Relaxed surfaces of GdAgHg7Cd3Se8Te4 (P1)

Miller indices refer to the conventional cell with roughly a = 7.7 Å, b = 7.7 Å, c = 14.5 Å, alpha = 90.0°, beta = 90.0°, gamma = 120.0°. A slab's termination, or an adsorbate's site, needn't be the most stable one. Unless it was free, the lattice is the bulk crystal's, which may come from another functional.

A (100) slab (2 Ag, 6 Cd, 2 Gd, 14 Hg, 16 Se and 8 Te atoms, net moment 14 μB), relaxed in r2SCAN+rVV10 with the first 16 atoms held:
48
Lattice="7.6897 0 0 0.0179 14.6066 0 0 0 26.7363" pbc="T T F"
Hg 2.553 3.495 12.128
Se 2.645 6.189 12.135
Hg 5.117 7.14 12.115
Se 2.511 13.583 12.135
Se 5.177 2.774 12.211
Se 5.141 9.835 12.177
Hg 2.728 10.956 12.274
Gd 5.017 0.01 12.456
Se 1.252 2.577 14.291
Se 6.551 6.382 14.283
Hg 1.434 7.209 14.28
Se 1.396 9.867 14.342
Hg 6.537 10.569 14.322
Se 6.571 13.296 14.287
Hg 1.242 14.505 14.352
Hg 6.503 3.775 14.465
Se 2.269 13.542 7.518
Se 5.18 2.726 7.691
Se 2.366 6.41 7.693
Se 5.555 9.955 7.723
Hg 3.568 11.462 7.937
Hg 4.202 0.424 8.13
Hg 4.474 7.705 8.182
Hg 3.036 4.03 8.355
Te 6.423 6.282 9.82
Te 1.313 2.431 9.906
Cd 6.386 3.455 9.921
Te 1.517 10.059 9.899
Te 6.206 13.645 9.914
Ag 1.266 14.201 9.86
Cd 1.376 7.266 10.034
Cd 6.502 10.815 10.097
Ag 5.029 14.255 16.181
Cd 5.094 7.216 16.314
Cd 2.569 3.588 16.401
Cd 2.7 10.707 16.435
Te 5.217 2.537 16.608
Te 2.452 6.355 16.737
Te 2.446 13.566 16.721
Te 5.377 9.99 16.791
Gd 0.048 0.846 17.092
Hg 7.388 4.259 18.424
Hg 0.224 8.037 18.511
Hg 7.569 11.873 18.548
Se 1.512 2.578 18.691
Se 6.086 6.348 18.744
Se 6.142 13.876 18.678
Se 1.614 10.076 18.856

A (100) slab (2 Ag, 6 Cd, 2 Gd, 14 Hg, 16 Se and 8 Te atoms, net moment 14 μB), relaxed in r2SCAN+rVV10 with the first 16 atoms held:
48
Lattice="7.6897 0 0 0.0179 14.6066 0 0 0 26.6451" pbc="T T F"
Se 5.063 2.643 12.191
Se 2.672 6.448 12.184
Hg 5.245 7.274 12.18
Se 5.207 9.933 12.242
Hg 2.659 10.635 12.222
Se 2.692 13.362 12.188
Hg 5.053 14.57 12.253
Hg 2.625 3.84 12.365
Ag 1.45 14.262 14.28
Te 1.327 2.435 14.363
Cd 6.355 3.347 14.383
Te 6.522 6.175 14.4
Cd 1.49 7.135 14.45
Te 1.295 9.934 14.541
Cd 6.281 10.809 14.489
Te 6.435 13.617 14.492
Te 2.218 13.572 7.504
Te 5.303 2.516 7.55
Te 2.457 6.283 7.563
Te 5.272 9.976 7.667
Cd 3.006 3.709 8.417
Ag 4.482 0.07 8.468
Cd 4.808 7.393 8.507
Cd 2.876 11.107 8.473
Hg 6.338 3.425 9.89
Hg 1.286 7.193 9.877
Hg 6.4 10.963 9.989
Se 6.479 6.186 10.105
Se 1.23 9.887 10.134
Se 6.333 13.625 10.081
Gd 1.255 14.541 10.127
Se 1.313 2.733 10.18
Hg 2.461 3.63 16.579
Se 2.484 13.466 16.644
Se 5.149 2.799 16.738
Se 2.659 6.318 16.704
Hg 5.277 7.143 16.679
Se 5.119 9.889 16.709
Gd 4.942 0.026 16.854
Hg 2.57 10.749 16.895
Hg 0.826 0.262 18.135
Hg 6.885 11.089 18.22
Hg 7.033 4.012 18.332
Hg 0.911 7.541 18.257
Se 1.427 2.644 18.886
Se 6.377 6.388 18.979
Se 6.421 13.576 18.957
Se 1.351 9.964 19.095

A (010) slab (2 Ag, 6 Cd, 2 Gd, 14 Hg, 16 Se and 8 Te atoms, net moment 14 μB), relaxed in r2SCAN+rVV10 with the first 16 atoms held:
48
Lattice="7.6131 0 0 0.1347 14.6059 0 0 0 26.7274" pbc="T T F"
Te 5.081 12.124 12.201
Ag 4.845 0.298 12.254
Se 2.42 1.219 12.282
Hg 2.49 3.946 12.273
Te 5.186 4.624 12.254
Se 2.486 8.133 12.27
Hg 2.689 10.739 12.322
Cd 5.034 7.424 12.381
Se 6.35 0.962 14.347
Se 1.328 11.946 14.347
Hg 1.284 0.018 14.357
Hg 6.41 11.049 14.39
Se 1.238 4.656 14.49
Hg 1.188 7.315 14.495
Se 6.347 8.356 14.47
Hg 6.385 3.588 14.607
Se 5.131 4.495 7.604
Se 2.405 8.203 7.641
Se 5.325 11.832 7.622
Se 2.498 0.894 7.721
Hg 4.555 6.902 8.276
Hg 3.218 10.545 8.263
Hg 4.852 14.251 8.333
Hg 2.984 3.338 8.487
Cd 6.401 3.872 9.816
Cd 6.434 11.124 9.941
Te 6.373 1.038 10.026
Se 1.308 4.693 9.979
Hg 1.37 7.447 9.95
Te 6.293 8.282 9.996
Se 1.433 11.712 9.987
Gd 1.634 14.485 10.095
Cd 2.671 3.817 16.587
Hg 5.127 7.331 16.617
Cd 2.623 11.34 16.596
Gd 5.305 14.552 16.635
Te 2.352 0.991 16.734
Se 5.192 4.643 16.71
Te 2.526 8.425 16.658
Se 5.254 11.777 16.72
Cd 0.739 7.034 18.31
Ag 0.495 14.473 18.401
Hg 6.891 3.269 18.486
Hg 7.136 10.368 18.616
Se 6.102 8.098 18.989
Se 5.806 1.052 19.064
Te 1.562 4.552 19.098
Te 1.515 12.06 19.052
